Relaxed crystal structures

Ca3Pt3Ga (Cmcm), relaxed in r2SCAN:
{"group": "Cmcm", "cell": {"a": 4.176, "b": 10.521, "c": 13.945}, "sites": [["Ca", "4c", 0, 0.005, 0.25], ["Ca", "8f", 0, 0.2875, 0.1061], ["Pt", "4c", 0, 0.7085, 0.25], ["Pt", "8f", 0, 0.4222, 0.5855], ["Ga", "4a", 0, 0, 0]]}

Ca3Pt3Ga (Cmcm), relaxed in revTPSS:
{"group": "Cmcm", "cell": {"a": 4.173, "b": 10.497, "c": 13.854}, "sites": [["Ca", "4c", 0, 0.0046, 0.25], ["Ca", "8f", 0, 0.2877, 0.1059], ["Pt", "4c", 0, 0.7085, 0.25], ["Pt", "8f", 0, 0.4226, 0.5857], ["Ga", "4a", 0, 0, 0]]}
